Relaxed structures: Fm-3m Cu(110) on Ia-3 Sc2O3(110)

8 cells of Cu(110) on 1 of Sc2O3(110), with [1-12] along [1-1-1]; the film is strained by −2.5% and −2.5% in the plane and +2.6% along its normal. The learned potential PET-MAD placed the film on the substrate, for up to three pairs of terminations. DFT then relaxed up to 6 Å on each side of the interface, with the rest of the substrate held and the rest of the film rigid, and the same atoms of each slab alone.

The interface (Cu80O72Sc48), relaxed in r2SCAN+rVV10:
200
Lattice="8.5228 0 0 -2.8409 8.0354 0 0 0 46.08" pbc="T T F"
O 5.066 3.939 6.715
O 7.678 1.97 6.796
O 3.161 1.71 6.948
O 2.603 6.439 6.93
Sc 1.154 2.233 6.969
Sc 7.046 3.997 7.138
Sc 1.405 8.003 7.151
O 0.702 4.106 7.277
Sc 4.493 5.791 7.303
O -1.932 6.009 7.298
Sc 4.391 2.844 8.308
O 0.416 7.025 8.543
O 5.226 0.878 8.601
O 0.933 1.186 8.624
Sc 1.641 5.304 8.618
Sc 7.297 1.265 8.701
O 3.645 4.728 8.847
O 6.461 3.25 8.905
O 4.749 7.262 8.861
Sc -1.66 7.117 8.951
O 0.826 4.019 10.108
Sc 4.036 0.143 10.245
O 3.503 2.229 10.182
O 6.346 5.679 10.391
Sc 1.421 2.01 10.482
Sc 4.25 6.023 10.466
O 2.167 6.352 10.506
O 7.85 1.783 10.707
Sc -1.213 3.865 10.705
O -0.802 8.019 10.777
Sc 1.623 4.879 11.929
O 4.864 0.724 12.019
O 4.864 7.308 12.013
O 3.78 4.787 12.087
Sc 4.059 2.727 12.177
Sc -1.623 6.744 12.177
O 1.902 2.818 12.335
O 6.095 3.15 12.267
O -0.413 5.013 12.341
Sc 6.9 1.148 12.425
O -0.671 7.935 13.595
O 1.902 5.987 13.668
Sc 4.059 6.17 13.668
O -0.413 2.155 13.843
Sc 4.261 0 13.917
Sc -1.421 4.018 13.917
O 6.095 5.88 13.991
O 6.353 0.101 14.239
Sc 1.623 1.865 14.165
O 3.78 2.048 14.165
Sc -1.218 6.888 15.408
O 6.095 3.023 15.493
O 3.78 5.217 15.498
O -0.413 4.885 15.566
Sc 7.305 1.291 15.656
O 1.902 3.248 15.746
Sc 1.623 5.309 15.656
O 0.818 0.727 15.82
O 0.818 7.311 15.815
Sc 4.059 3.157 15.905
Sc 6.9 4.161 17.148
O -2.17 6.255 17.148
O 3.659 8.032 17.074
O 3.512 1.679 17.323
Sc 1.421 2.009 17.396
Sc 4.261 6.027 17.396
O -0.671 2.338 17.47
O 2.17 5.798 17.645
Sc 1.623 7.892 17.645
O 4.864 4.021 17.718
Sc 7.305 0.861 18.888
O 0.939 0.77 19.046
O 2.023 3.291 18.972
O -0.818 4.742 18.977
Sc 4.059 2.727 19.136
Sc -1.623 6.744 19.136
O 0.413 7.168 19.226
O 5.269 0.995 19.3
O 4.743 6.836 19.294
Sc 1.218 5.165 19.384
O 7.584 1.969 20.627
Sc 1.218 2.152 20.627
O 5.01 3.917 20.554
O 2.428 6.173 20.802
Sc 4.261 0 20.876
O 3.254 1.862 20.949
Sc -1.421 4.018 20.876
Sc 4.464 5.883 21.124
O -1.902 6.066 21.124
O 0.671 4.119 21.198
O 0.945 1.174 22.431
Sc 4.473 2.87 22.351
O 5.273 0.86 22.521
O 0.407 7.046 22.453
Sc 7.304 1.28 22.584
Sc 1.633 5.316 22.598
O 4.737 7.261 22.694
O 6.506 3.299 22.762
O 3.656 4.739 22.767
Sc -1.639 7.172 22.832
O 0.837 4.011 24.015
Sc 4.062 0.128 24.113
O 3.508 2.206 24.054
Sc 1.426 2.009 24.329
O 6.333 5.71 24.257
Sc 4.231 6.006 24.393
O 2.163 6.356 24.408
O 7.873 1.773 24.543
Sc -1.222 3.888 24.597
O 2.023 0.006 24.706
Sc 1.613 4.836 25.775
O 4.869 0.749 25.935
O 3.702 4.738 25.919
O 4.882 7.296 25.908
Sc 4.053 2.734 25.991
O 6.111 3.097 26.029
Sc -1.649 6.769 25.977
Sc 6.843 1.088 26.144
O -0.376 5.186 26.122
O 1.91 2.791 26.151
Cu 4.794 0.882 28.016
Cu 6.263 3.027 28.027
Cu -0.732 4.939 28.046
Cu 3.523 4.966 27.954
Cu 4.869 7.015 27.967
Cu 0.612 0.954 28.129
Cu 2.008 2.913 28.077
Cu 0.628 6.946 28.128
Cu 6.967 0.978 29.206
Cu -1.521 6.971 29.215
Cu 2.738 0.922 29.31
Cu 4.16 2.94 29.254
Cu -0.117 2.952 29.307
Cu 1.395 4.945 29.267
Cu 5.601 5.006 29.263
Cu 2.776 6.945 29.25
Cu 4.875 6.997 30.548
Cu 4.889 0.932 30.561
Cu 0.61 0.952 30.625
Cu 2.037 2.945 30.584
Cu 6.281 2.974 30.565
Cu 3.492 4.95 30.555
Cu -0.79 4.969 30.557
Cu 0.629 6.958 30.612
Cu 7.003 0.959 31.846
Cu -1.513 6.974 31.842
Cu 2.759 0.942 31.87
Cu 4.172 2.949 31.868
Cu -0.099 2.964 31.875
Cu 1.344 4.957 31.863
Cu 5.596 4.976 31.863
Cu 2.763 6.966 31.854
Cu 0.621 0.947 33.15
Cu 4.887 0.943 33.136
Cu 2.039 2.952 33.141
Cu 6.3 2.962 33.137
Cu -0.795 4.972 33.132
Cu 3.467 4.964 33.132
Cu 0.625 6.973 33.145
Cu 4.883 6.98 33.13
Cu 2.754 0.949 34.435
Cu 7.015 0.949 34.435
Cu -0.087 2.957 34.435
Cu 4.174 2.957 34.435
Cu 1.333 4.966 34.435
Cu 5.595 4.966 34.435
Cu -1.507 6.975 34.435
Cu 2.754 6.975 34.435
Cu 0.623 0.949 35.702
Cu 4.884 0.949 35.702
Cu 2.043 2.958 35.702
Cu 6.305 2.958 35.702
Cu -0.798 4.966 35.702
Cu 3.464 4.966 35.702
Cu 0.623 6.975 35.702
Cu 4.884 6.975 35.702
Cu 2.755 0.951 36.971
Cu 7.016 0.951 36.971
Cu -0.086 2.96 36.971
Cu 4.175 2.96 36.971
Cu 1.334 4.969 36.971
Cu 5.596 4.969 36.971
Cu -1.506 6.978 36.971
Cu 2.755 6.978 36.971
Cu 0.623 0.949 38.28
Cu 4.884 0.949 38.28
Cu 2.043 2.958 38.28
Cu 6.304 2.958 38.28
Cu -0.798 4.967 38.28
Cu 3.463 4.967 38.28
Cu 0.622 6.976 38.28
Cu 4.884 6.976 38.28
Cu 2.752 0.949 39.47
Cu 7.013 0.949 39.47
Cu -0.089 2.958 39.47
Cu 4.173 2.958 39.47
Cu 1.332 4.966 39.47
Cu 5.593 4.966 39.47
Cu -1.509 6.975 39.47
Cu 2.752 6.975 39.47

The strained slab of Fm-3m Cu(110) alone (Cu80), relaxed in r2SCAN+rVV10:
80
Lattice="8.5228 0 0 -2.8409 8.0354 0 0 0 25.6" pbc="T T F"
Cu 0.631 0.962 7.079
Cu 4.894 0.961 7.079
Cu 2.052 2.971 7.079
Cu 6.315 2.97 7.079
Cu -0.786 4.978 7.079
Cu 3.473 4.979 7.079
Cu 0.634 6.987 7.079
Cu 4.893 6.989 7.079
Cu 2.763 0.961 8.264
Cu 7.024 0.961 8.266
Cu -0.078 2.97 8.266
Cu 4.184 2.97 8.264
Cu 1.343 4.979 8.267
Cu 5.605 4.979 8.263
Cu -1.498 6.988 8.263
Cu 2.763 6.988 8.266
Cu 0.633 0.961 9.603
Cu 4.894 0.962 9.603
Cu 2.054 2.97 9.604
Cu 6.314 2.971 9.603
Cu -0.788 4.979 9.603
Cu 3.475 4.979 9.604
Cu 0.632 6.988 9.603
Cu 4.895 6.987 9.603
Cu 2.764 0.961 10.873
Cu 7.025 0.961 10.872
Cu -0.077 2.97 10.872
Cu 4.184 2.97 10.873
Cu 1.343 4.979 10.872
Cu 5.605 4.979 10.873
Cu -1.498 6.988 10.872
Cu 2.764 6.987 10.872
Cu 0.633 0.961 12.152
Cu 4.895 0.961 12.153
Cu 2.054 2.97 12.153
Cu 6.315 2.97 12.153
Cu -0.787 4.979 12.152
Cu 3.474 4.979 12.153
Cu 0.633 6.987 12.152
Cu 4.895 6.988 12.152
Cu 2.764 0.961 13.438
Cu 7.025 0.961 13.438
Cu -0.077 2.97 13.438
Cu 4.185 2.97 13.438
Cu 1.344 4.979 13.438
Cu 5.605 4.979 13.438
Cu -1.497 6.987 13.438
Cu 2.764 6.987 13.438
Cu 0.633 0.961 14.706
Cu 4.895 0.961 14.706
Cu 2.054 2.97 14.706
Cu 6.315 2.97 14.706
Cu -0.787 4.979 14.706
Cu 3.474 4.979 14.706
Cu 0.633 6.988 14.706
Cu 4.895 6.988 14.706
Cu 2.765 0.964 15.974
Cu 7.027 0.964 15.974
Cu -0.076 2.972 15.974
Cu 4.186 2.972 15.974
Cu 1.345 4.981 15.974
Cu 5.606 4.981 15.974
Cu -1.496 6.99 15.974
Cu 2.765 6.99 15.974
Cu 0.633 0.962 17.284
Cu 4.894 0.962 17.284
Cu 2.053 2.97 17.284
Cu 6.315 2.97 17.284
Cu -0.788 4.979 17.284
Cu 3.474 4.979 17.284
Cu 0.633 6.988 17.284
Cu 4.894 6.988 17.284
Cu 2.762 0.961 18.474
Cu 7.024 0.961 18.474
Cu -0.079 2.97 18.474
Cu 4.183 2.97 18.474
Cu 1.342 4.979 18.474
Cu 5.603 4.979 18.474
Cu -1.499 6.988 18.474
Cu 2.762 6.988 18.474

The interface (Cu80O72Sc48), relaxed in r2SCAN+rVV10:
200
Lattice="8.5228 0 0 -2.8409 8.0354 0 0 0 46.08" pbc="T T F"
O 0.885 1.275 6.784
O 0.315 6.831 6.779
O 5.252 0.991 6.869
Sc 4.626 2.942 6.9
O 3.568 4.7 6.941
Sc 7.327 1.28 7.085
O 6.525 3.292 7.097
Sc 1.642 5.369 7.062
O 4.826 7.355 7.141
Sc -1.615 7.319 7.229
Sc 4.08 0.155 8.283
O 0.819 4.048 8.264
O 3.53 2.274 8.423
Sc 4.32 6.022 8.523
Sc 1.431 2.044 8.587
O 6.374 5.714 8.573
O 2.201 6.366 8.69
O 2.016 0.049 8.943
Sc -1.215 3.912 8.884
O -0.637 1.825 8.953
O 4.854 0.717 10.185
Sc 1.647 4.875 10.155
O 4.861 7.302 10.202
O 3.778 4.79 10.272
Sc 4.061 2.735 10.398
Sc -1.639 6.75 10.373
O 1.902 2.85 10.531
O 6.09 3.157 10.455
O -0.4 5.02 10.53
Sc 6.887 1.134 10.622
O 1.902 5.987 11.841
Sc 4.059 6.17 11.841
O -0.671 7.935 11.767
O -0.413 2.155 12.015
Sc 4.261 0 12.089
Sc -1.421 4.018 12.089
O 6.095 5.88 12.163
Sc 1.623 1.865 12.337
O 3.78 2.048 12.337
O 6.353 0.101 12.411
Sc -1.218 6.888 13.58
O 6.095 3.023 13.665
O -0.413 4.885 13.739
O 3.78 5.217 13.67
Sc 7.305 1.291 13.829
Sc 1.623 5.309 13.829
O 1.902 3.248 13.919
O 0.818 0.727 13.992
O 0.818 7.311 13.987
Sc 4.059 3.157 14.077
O 3.659 8.032 15.246
Sc 6.9 4.161 15.32
O -2.17 6.255 15.32
O 3.512 1.679 15.495
Sc 1.421 2.009 15.568
O -0.671 2.338 15.642
Sc 4.261 6.027 15.568
O 2.17 5.798 15.817
Sc 1.623 7.892 15.817
O 4.864 4.021 15.89
Sc 7.305 0.861 17.06
O 2.023 3.291 17.145
O -0.818 4.742 17.15
O 0.939 0.77 17.218
Sc 4.059 2.727 17.308
Sc -1.623 6.744 17.308
O 0.413 7.168 17.398
O 5.269 0.995 17.472
O 4.743 6.836 17.467
Sc 1.218 5.165 17.556
O 5.01 3.917 18.726
O 7.584 1.969 18.799
Sc 1.218 2.152 18.799
Sc 4.261 0 19.048
Sc -1.421 4.018 19.048
O 2.428 6.173 18.974
O 3.254 1.862 19.122
Sc 4.464 5.883 19.296
O -1.902 6.066 19.296
O 0.671 4.119 19.37
Sc 4.464 2.87 20.539
O 0.939 1.2 20.629
O 0.413 7.04 20.624
O 5.269 0.867 20.698
Sc 7.305 1.291 20.788
Sc 1.623 5.309 20.788
O 6.5 3.294 20.946
O 4.743 7.266 20.878
O 3.659 4.745 20.951
Sc -1.623 7.174 21.036
O 3.501 2.237 22.249
O 0.808 4.031 22.193
Sc 4.045 0.147 22.26
Sc 1.419 2.014 22.497
O 6.364 5.702 22.459
Sc 4.27 6.024 22.508
O 2.174 6.368 22.584
Sc -1.205 3.879 22.744
O 7.856 1.782 22.754
O 2.015 0.005 22.873
Sc 1.645 4.91 24.018
O 4.842 0.742 24.065
O 3.769 4.795 24.132
O 4.869 7.295 24.098
Sc 4.066 2.752 24.241
O 6.122 3.144 24.344
Sc -1.63 6.739 24.323
O 1.902 2.846 24.361
O -0.397 5.014 24.433
Sc 6.894 1.136 24.503
O 1.927 6.032 25.721
Sc 4.043 6.198 25.695
O -0.745 7.96 25.767
Sc 4.247 0.001 25.909
O -0.405 2.12 25.855
Sc -1.353 3.996 25.891
O 5.997 5.657 25.945
Sc 1.613 1.869 26.091
O 3.738 2.07 26.14
O 6.296 0.084 26.185
Cu 1.945 5.725 27.774
Cu 7.709 1.787 27.866
Cu 6.187 5.801 27.917
Cu -0.824 7.74 27.872
Cu 4.822 3.769 27.997
Cu 3.513 1.767 28.071
Cu 0.589 3.774 28.077
Cu 3.434 7.826 28.065
Cu 6.955 3.778 29.129
Cu 1.321 1.735 29.154
Cu 2.693 3.787 29.19
Cu -0.16 5.775 29.156
Cu 4.074 5.779 29.154
Cu 1.288 7.75 29.181
Cu 5.574 7.793 29.192
Cu 5.6 1.779 29.263
Cu 3.429 1.756 30.521
Cu 7.71 1.754 30.467
Cu 0.568 3.762 30.549
Cu 4.824 3.775 30.511
Cu 1.974 5.775 30.465
Cu 6.242 5.777 30.467
Cu -0.836 7.777 30.467
Cu 3.425 7.776 30.519
Cu 1.296 1.748 31.775
Cu 5.56 1.755 31.8
Cu 2.7 3.768 31.777
Cu 6.959 3.765 31.756
Cu -0.147 5.777 31.766
Cu 4.118 5.771 31.779
Cu 1.287 7.778 31.79
Cu 5.557 7.781 31.788
Cu 6.255 5.77 33.05
Cu 3.419 1.757 33.065
Cu 7.684 1.758 33.05
Cu 0.571 3.766 33.071
Cu 4.835 3.764 33.06
Cu 1.991 5.771 33.053
Cu -0.844 7.778 33.052
Cu 3.421 7.779 33.061
Cu 1.286 1.754 34.354
Cu 5.547 1.754 34.354
Cu 2.706 3.763 34.354
Cu 6.967 3.763 34.354
Cu -0.135 5.772 34.354
Cu 4.126 5.772 34.354
Cu 1.285 7.781 34.354
Cu 5.547 7.781 34.354
Cu 3.416 1.755 35.622
Cu 7.677 1.755 35.622
Cu 0.575 3.764 35.622
Cu 4.837 3.764 35.622
Cu 1.996 5.772 35.622
Cu 6.257 5.772 35.622
Cu -0.845 7.781 35.622
Cu 3.416 7.781 35.622
Cu 1.286 1.757 36.89
Cu 5.548 1.757 36.89
Cu 2.707 3.766 36.89
Cu 6.968 3.766 36.89
Cu -0.134 5.775 36.89
Cu 4.128 5.775 36.89
Cu 1.287 7.784 36.89
Cu 5.548 7.784 36.89
Cu 3.416 1.755 38.2
Cu 7.677 1.755 38.2
Cu 0.575 3.764 38.2
Cu 4.836 3.764 38.2
Cu 1.995 5.773 38.2
Cu 6.257 5.773 38.2
Cu -0.846 7.782 38.2
Cu 3.416 7.782 38.2
Cu 1.284 1.755 39.389
Cu 5.545 1.755 39.389
Cu 2.704 3.764 39.389
Cu 6.965 3.764 39.389
Cu -0.137 5.772 39.389
Cu 4.125 5.772 39.389
Cu 1.284 7.781 39.389
Cu 5.545 7.781 39.389
